Relaxed structures: P4/nmm NdSF(001) on Fd-3m Si(100)

5 cells of NdSF(001) on 5 of Si(100), with [1-20] along [01-3]; the film is strained by −2.3% and −2.3% in the plane and +2.7% along its normal. The learned potential PET-MAD placed the film on the substrate, for up to three pairs of terminations. DFT then relaxed up to 6 Å on each side of the interface, with the rest of the substrate held and the rest of the film rigid, and the same atoms of each slab alone.

The interface (30 F, 10 H, 30 Nd, 30 S and 85 Si atoms), relaxed in r2SCAN+rVV10:
185
Lattice="3.8403 7.6806 0 -7.6806 3.8403 0 0 0 60.48" pbc="T T F"
H -1.917 1.659 7.857
H -5.758 5.5 7.857
H -1.917 5.5 7.857
H 1.923 5.5 7.857
H -1.917 9.34 7.857
H -5.766 3.691 9.007
H -1.926 3.691 9.007
H -5.766 7.531 9.007
H -1.926 7.531 9.007
H 1.915 7.531 9.007
Si -1.92 2.223 9.231
Si -5.761 6.063 9.231
Si -1.92 6.063 9.231
Si 1.92 6.063 9.231
Si -1.92 9.904 9.231
Si -0.001 1.895 10.522
Si -3.842 5.736 10.522
Si -0.001 5.736 10.522
Si -3.842 9.576 10.522
Si -0.001 9.576 10.522
Si -3.84 3.818 11.878
Si 0 3.818 11.878
Si -3.84 7.658 11.878
Si 0 7.658 11.878
Si -3.84 11.498 11.878
Si -5.761 3.842 13.234
Si -1.921 3.842 13.234
Si 1.92 3.842 13.234
Si -1.921 7.683 13.234
Si 1.92 7.683 13.234
Si -1.92 1.92 14.589
Si -5.76 5.76 14.589
Si -1.92 5.76 14.589
Si 1.92 5.76 14.589
Si -1.92 9.601 14.589
Si -3.84 1.92 15.947
Si 0 1.92 15.947
Si -3.84 5.76 15.947
Si 0 5.76 15.947
Si -3.84 9.601 15.947
Si 0 0 17.304
Si -3.84 3.84 17.304
Si 0 3.84 17.304
Si -3.84 7.681 17.304
Si 0 7.681 17.304
Si -5.76 3.84 18.662
Si -1.92 3.84 18.662
Si 1.92 3.84 18.662
Si -1.92 7.681 18.662
Si 1.92 7.681 18.662
Si -1.92 1.92 20.02
Si -5.76 5.76 20.02
Si -1.92 5.76 20.02
Si 1.92 5.76 20.02
Si -1.92 9.601 20.02
Si -3.84 1.92 21.378
Si 0 1.92 21.378
Si -3.84 5.76 21.378
Si 0 5.76 21.378
Si -3.84 9.601 21.378
Si 0 0 22.735
Si -3.84 3.84 22.735
Si 0 3.84 22.735
Si -3.84 7.681 22.735
Si 0 7.681 22.735
Si -5.76 3.84 24.093
Si -1.92 3.84 24.093
Si 1.92 3.84 24.093
Si -1.92 7.681 24.093
Si 1.92 7.681 24.093
Si -1.92 1.92 25.451
Si -5.76 5.76 25.451
Si -1.92 5.76 25.451
Si 1.92 5.76 25.451
Si -1.92 9.601 25.451
Si -0.003 1.893 26.81
Si -3.83 2.013 26.804
Si -0.005 5.786 26.815
Si -3.845 9.495 26.794
Si -3.838 5.743 26.852
Si 0.006 7.784 28.101
Si -3.813 11.413 28.077
Si 0.008 3.839 28.16
Si -3.814 3.869 28.295
Si -3.875 7.622 28.263
Si 1.944 7.627 29.399
Si -5.823 3.772 29.536
Si -1.879 7.73 29.532
Si 1.846 3.786 29.622
Si -1.844 3.87 29.691
Si -1.138 1.812 30.616
Si -0.939 5.883 30.655
Si -6.438 5.629 30.819
Si 1.449 5.815 30.804
Si -1.61 9.594 30.951
S -3.256 9.704 32.655
S -1.779 1.399 32.763
S -1.109 6.588 32.847
S -4.006 4.442 32.929
S 1.24 3.664 33.144
Nd -6.71 4.804 33.805
Nd 1.681 6.298 33.806
Nd -0.645 9.436 33.806
Nd -3.739 7.067 33.919
Nd -1.41 3.999 33.996
F -5.628 3.222 35.426
F 3.232 7.459 35.352
F 0.529 7.866 35.353
F -2.155 8.219 35.4
F -4.791 8.657 35.448
F -0.279 2.427 35.489
F -2.923 2.832 35.476
F 0.107 5.219 35.51
F -2.544 5.575 35.499
F -5.219 5.92 35.505
Nd -1.778 1.302 37.074
Nd 1.289 3.631 37.063
Nd -4.086 4.388 37.089
Nd -1.009 6.716 37.092
Nd -3.308 9.781 37.067
S -1.394 4.011 37.965
S -6.771 4.779 37.965
S 1.678 6.316 37.965
S -3.698 7.084 37.965
S -0.626 9.388 37.965
S -1.778 1.323 40.013
S 1.294 3.627 40.013
S -4.082 4.395 40.013
S -1.01 6.699 40.013
S -3.314 9.771 40.013
Nd -1.395 4.01 40.921
Nd -6.772 4.778 40.921
Nd 1.677 6.314 40.921
Nd -3.7 7.082 40.921
Nd -0.627 9.386 40.921
F -0.243 2.475 42.532
F -2.931 2.858 42.53
F -5.619 3.243 42.532
F 0.141 5.162 42.53
F -2.547 5.547 42.532
F -5.235 5.93 42.53
F 3.213 7.466 42.53
F 0.525 7.851 42.532
F -2.163 8.234 42.53
F -4.851 8.619 42.532
Nd -1.779 1.323 44.14
Nd 1.293 3.627 44.14
Nd -4.083 4.395 44.14
Nd -1.011 6.699 44.14
Nd -3.315 9.771 44.14
S -1.394 4.011 45.048
S -6.771 4.779 45.048
S 1.678 6.316 45.048
S -3.698 7.084 45.048
S -0.626 9.388 45.048
S -1.778 1.323 47.095
S 1.294 3.627 47.095
S -4.082 4.395 47.095
S -1.01 6.699 47.095
S -3.314 9.771 47.095
Nd -1.396 4.008 48.05
Nd -6.772 4.777 48.05
Nd 1.676 6.313 48.05
Nd -3.7 7.081 48.05
Nd -0.628 9.385 48.05
F -0.242 2.469 49.722
F -2.926 2.856 49.721
F -5.618 3.237 49.722
F 0.147 5.16 49.721
F -2.546 5.541 49.722
F -5.23 5.928 49.721
F 3.219 7.464 49.721
F 0.526 7.845 49.722
F -2.158 8.232 49.721
F -4.85 8.613 49.722
Nd -1.779 1.315 51.408
Nd 1.293 3.619 51.408
Nd -4.083 4.387 51.408
Nd -1.011 6.691 51.408
Nd -3.315 9.764 51.408
S -1.392 4.007 52.418
S -6.769 4.775 52.418
S 1.68 6.312 52.418
S -3.697 7.08 52.418
S -0.624 9.384 52.418

The strained slab of P4/nmm NdSF(001) alone (30 F, 30 Nd and 30 S atoms), relaxed in r2SCAN+rVV10:
90
Lattice="3.8403 7.6806 0 -7.6806 3.8403 0 0 0 33.6" pbc="T T F"
S -1.785 1.306 7.13
S 1.287 3.611 7.129
S -4.089 4.378 7.13
S -1.017 6.682 7.128
S -3.32 9.754 7.129
Nd -1.4 3.994 8.118
Nd -6.777 4.762 8.116
Nd 1.671 6.298 8.117
Nd -3.704 7.065 8.117
Nd -0.633 9.371 8.118
F -0.248 2.459 9.725
F -2.936 2.841 9.726
F -5.624 3.225 9.725
F 0.137 5.144 9.724
F -2.551 5.531 9.724
F -5.239 5.912 9.726
F 3.209 7.45 9.725
F 0.52 7.835 9.724
F -2.168 8.217 9.723
F -4.856 8.603 9.726
Nd -1.783 1.305 11.33
Nd 1.29 3.609 11.329
Nd -4.087 4.377 11.33
Nd -1.015 6.682 11.33
Nd -3.319 9.754 11.329
S -1.399 3.993 12.239
S -6.775 4.761 12.239
S 1.673 6.298 12.239
S -3.703 7.066 12.239
S -0.631 9.37 12.239
S -1.782 1.305 14.286
S 1.29 3.609 14.286
S -4.086 4.377 14.286
S -1.014 6.681 14.286
S -3.318 9.754 14.286
Nd -1.4 3.992 15.195
Nd -6.776 4.76 15.195
Nd 1.672 6.296 15.195
Nd -3.704 7.064 15.195
Nd -0.632 9.368 15.195
F -0.248 2.457 16.805
F -2.936 2.84 16.803
F -5.624 3.225 16.805
F 0.137 5.144 16.803
F -2.552 5.529 16.805
F -5.24 5.912 16.803
F 3.209 7.448 16.803
F 0.521 7.833 16.805
F -2.167 8.216 16.803
F -4.856 8.601 16.805
Nd -1.783 1.305 18.414
Nd 1.289 3.609 18.414
Nd -4.088 4.377 18.414
Nd -1.015 6.681 18.414
Nd -3.32 9.753 18.414
S -1.399 3.993 19.322
S -6.775 4.761 19.322
S 1.673 6.298 19.322
S -3.703 7.066 19.322
S -0.631 9.37 19.322
S -1.782 1.305 21.369
S 1.29 3.609 21.369
S -4.086 4.377 21.369
S -1.014 6.681 21.369
S -3.318 9.754 21.369
Nd -1.4 3.99 22.323
Nd -6.777 4.758 22.323
Nd 1.672 6.295 22.323
Nd -3.705 7.063 22.323
Nd -0.632 9.367 22.323
F -0.246 2.451 23.995
F -2.93 2.837 23.994
F -5.623 3.219 23.995
F 0.142 5.142 23.994
F -2.55 5.523 23.995
F -5.234 5.91 23.994
F 3.214 7.446 23.994
F 0.522 7.827 23.995
F -2.162 8.214 23.994
F -4.855 8.595 23.995
Nd -1.784 1.297 25.681
Nd 1.288 3.601 25.681
Nd -4.088 4.369 25.681
Nd -1.016 6.673 25.681
Nd -3.32 9.746 25.681
S -1.397 3.989 26.691
S -6.773 4.757 26.691
S 1.675 6.294 26.691
S -3.701 7.062 26.691
S -0.629 9.366 26.691
